Relaxed surfaces of Sc2CoSbCaI4 (R3m)

Miller indices refer to the conventional cell with roughly a = 4.3 Å, c = 54.0 Å. A slab's termination, or an adsorbate's site, needn't be the most stable one. Unless it was free, the lattice is the bulk crystal's, which may come from another functional.

A (0001) slab (1 Ca, 1 Co, 4 I, 1 Sb and 2 Sc atoms), relaxed in r2SCAN with the first 2 atoms held:
9
Lattice="4.327 0 0 -2.1635 3.7473 0 0 0 29.2727" pbc="T T F"
I 2.164 1.249 14.94
Sc 0 0 16.691
I 0 0 7.511
Ca 2.164 1.249 9.358
I 0 2.498 11.208
Co 2.164 1.249 17.688
Sb 0 2.498 18.34
Sc 2.164 1.249 20.032
I 0 0 21.761

A (11-20) slab (5 Ca, 5 Co, 20 I, 5 Sb and 10 Sc atoms), relaxed in r2SCAN with the first 9 atoms held:
45
Lattice="7.4946 0 0 2.4982 18.018 0 0 0 23.674" pbc="T T F"
I 7.495 1.122 11.837
Sc 2.498 2.873 11.837
Co 7.495 3.87 11.837
Sb 4.996 4.523 11.837
Sc 7.495 6.214 11.837
I 2.498 7.945 11.837
I 4.996 11.71 11.837
Ca 2.498 13.557 11.837
I 7.495 15.409 11.837
I 0.789 2.814 5.497
I 4.94 11.854 7.215
I 7.59 15.214 7.209
I 2.259 7.693 7.336
Sb 5.015 4.502 7.403
Sc 2.637 3.052 7.589
Ca 2.501 13.504 7.583
Co 7.516 3.868 7.658
Sc 7.397 6.089 7.85
Ca 6.254 13.539 9.495
I 3.757 1.121 9.55
Sc 3.754 6.245 9.558
I 3.757 15.41 9.616
Sc 6.221 2.968 9.669
Co 3.752 3.913 9.707
Sb 1.278 4.483 9.746
I 6.185 8.017 9.739
I 8.741 11.668 9.651
Sb 1.278 4.483 13.928
I 6.185 8.017 13.935
Sc 6.221 2.968 14.005
Co 3.752 3.913 13.967
I 8.741 11.668 14.023
I 3.757 1.121 14.124
Sc 3.754 6.245 14.116
I 3.757 15.41 14.058
Ca 6.254 13.539 14.179
Sc 7.397 6.089 15.824
Co 7.516 3.868 16.016
Sc 2.637 3.052 16.085
Ca 2.501 13.504 16.091
Sb 5.015 4.502 16.271
I 2.259 7.693 16.338
I 4.94 11.854 16.459
I 7.59 15.214 16.465
I 0.789 2.814 18.178

A (0 1 -1 11) slab (4 Ca, 4 Co, 16 I, 4 Sb and 8 Sc atoms), relaxed in r2SCAN with the first 17 atoms held:
36
Lattice="4.327 0 0 2.1635 22.6592 0 0 0 29.0896" pbc="T T F"
Co 2.164 0.805 12.156
Sc 2.164 21.914 12.545
I 2.164 5.56 12.64
I 2.164 10.069 12.937
Ca 4.327 12.295 13.064
I 2.164 14.525 13.193
I 2.164 19.007 13.47
Sc 2.164 2.669 13.577
Sb 4.327 22.468 14.538
Co 2.164 21.192 15.136
Sc 4.327 19.642 15.525
I 4.327 3.288 15.62
I 4.327 7.797 15.917
Ca 2.164 10.023 16.043
I 4.327 12.253 16.173
I 4.327 16.735 16.449
Sc 4.327 0.397 16.557
I 4.327 0.768 7.59
Sb 2.164 4.212 8.736
Co 4.327 3.025 9.18
Sc 2.164 1.373 9.479
I 4.327 16.88 9.553
I 4.327 12.579 9.908
Ca 2.164 14.872 10.111
Sc 4.327 4.817 10.641
I 4.327 21.203 10.559
Sb 4.327 2.032 11.542
Sb 2.164 20.273 17.476
Co 4.327 18.93 18.035
I 2.164 0.909 18.647
Sc 2.164 17.684 18.553
Ca 4.327 7.427 18.993
I 2.164 9.727 19.206
I 2.164 5.43 19.577
Sc 4.327 20.618 19.577
I 2.164 20.345 21.552

A (0 1 -1 11) slab (4 Ca, 4 Co, 16 I, 4 Sb and 8 Sc atoms), relaxed in r2SCAN with the first 17 atoms held:
36
Lattice="4.327 0 0 2.1635 22.6592 0 0 0 29.0896" pbc="T T F"
Co 2.164 0.805 12.156
Sc 2.164 21.914 12.545
I 2.164 5.56 12.64
I 2.164 10.069 12.937
Ca 4.327 12.295 13.064
I 2.164 14.525 13.193
I 2.164 19.007 13.47
Sc 2.164 2.669 13.577
Sb 4.327 22.468 14.538
Co 2.164 21.192 15.136
Sc 4.327 19.642 15.525
I 4.327 3.288 15.62
I 4.327 7.797 15.917
Ca 2.164 10.023 16.043
I 4.327 12.253 16.173
I 4.327 16.735 16.449
Sc 4.327 0.397 16.557
I 4.327 0.769 7.589
Sb 2.164 4.22 8.729
Co 4.327 3.028 9.186
Sc 2.164 1.382 9.476
I 4.327 16.878 9.559
I 4.327 12.575 9.907
Ca 2.164 14.868 10.111
Sc 4.327 4.823 10.633
I 4.327 21.207 10.56
Sb 4.327 2.034 11.542
Sb 2.164 20.27 17.464
Co 4.327 18.926 17.998
I 2.164 0.842 18.696
Sc 2.164 17.745 18.686
Ca 4.327 7.42 18.987
I 2.164 9.717 19.212
I 2.164 5.426 19.6
Sc 4.327 20.496 19.564
I 2.164 19.454 21.389

A (1 0 -1 10) slab (4 Ca, 4 Co, 16 I, 4 Sb and 8 Sc atoms), relaxed in r2SCAN with the first 17 atoms held:
36
Lattice="4.327 0 0 0 21.9243 0 0 0 29.3477" pbc="T T F"
Sc 0 0.938 12.599
I 2.164 20.712 12.57
Sb 2.164 3.005 12.686
Sc 0 5.107 12.749
Ca 0 13.988 12.671
I 2.164 7.241 12.789
I 0 16.933 13.669
Co 0 3.181 14.084
I 2.164 13.182 14.75
I 0 0.922 15.65
Sc 2.164 3.073 15.678
Sb 0 5.14 15.765
Sc 2.164 7.242 15.828
Ca 2.164 16.123 15.751
I 0 9.376 15.869
I 2.164 19.068 16.749
Co 2.164 5.316 17.164
I 0 11.571 7.369
Ca 2.164 11.747 9.444
Sb 0 1.115 9.671
Sc 2.164 3.119 9.748
I 0 5.301 9.711
I 2.164 14.67 10.519
Co 2.164 1.157 10.965
I 0 10.997 11.618
I 0 15.408 17.923
Sc 0 5.211 18.717
I 2.164 3.103 18.831
Sb 2.164 7.214 18.832
Sc 0 9.349 18.834
Ca 0 18.357 18.926
I 2.164 11.116 20.047
Co 0 7.544 20.156
I 2.164 18.549 21.011
Sc 2.164 8.435 21.386
I 0 6.974 22.78
